Crystal record: Rb3AgI2 (Immm)

This crystal was modelled from Rb3AuI2 (Immm; itself a constructed crystal) by replacing Au by Ag.

We optimised the atoms and lattice with plane-wave HSE06 in our DFT code, keeping the symmetry. We then ran LAK (VASP) on the result. For comparison we relaxed it with r2SCAN (our DFT code) and the machine-learned potential PET-MAD-S 1.6.

Computing times, on virtual CPUs of a shared AMD EPYC server
Method | k-points | One run
HSE06 (our DFT code) | 5×5×5 | 47 s on 4 CPUs
r2SCAN (our DFT code) | 5×5×5 | 53 s on 1 CPU
LAK (VASP) | 5×5×5 | not given
HLE17 (VASP) | 5×5×5 | not given
HSE03 (our DFT code) | 3×3×3 | 57 s on 1 CPU
PET-MAD-S 1.6 | n/a | under 1 s on 1 CPU
One run is the wall time to compute the 6-atom cell from scratch, at fixed geometry with those k-points, plus any analysis of its bands, orbitals and charges, which differs between methods. Semilocal runs correct the energies, forces and stresses of HSE03 (our DFT code) for a coarse k-mesh, and a single run's time leaves them out.

Spin-orbit coupling is left out of the properties listed below, though the crystal holds I. The formation energy's elemental references include the I2 molecule.

The crystal is orthorhombic, Immm (No. 71), with a = 5.256 Å, b = 7.454 Å, c = 15.867 Å. Its sites are Rb 2a (0, 0, 0), 4i (0, 0, 0.3319); I 4j (1/2, 0, 0.1665); Ag 2d (0, 1/2, 0).

Band gap (eV): HSE06 gives 2.49, r2SCAN gives 2.41, LAK gives 2.28
Formation energy (eV/atom): HSE06 gives −1.077, r2SCAN gives −1.157, PET-MAD-S 1.6 gives −1.151
Volume per atom (Å³): HSE06 gives 51.81, r2SCAN gives 49.94, PET-MAD-S 1.6 gives 49.65
Bulk modulus (GPa): PET-MAD-S 1.6 gives 9
Harmonic-mean hole mass (m_e): r2SCAN gives 1.87, LAK gives 1.88
Shear modulus (GPa): PET-MAD-S 1.6 gives 5
Debye temperature from elasticity (K): PET-MAD-S 1.6 gives 106
Highest TO phonon at Γ (cm⁻¹): HSE06 gives 70, r2SCAN gives 80, PET-MAD-S 1.6 gives 82

In HSE06 the gap is indirect. LDA in the program VASP disagrees on the volume per atom, giving 43.97 Å³.

At 0 K, HSE06 finds no imaginary vibration at the zone centre.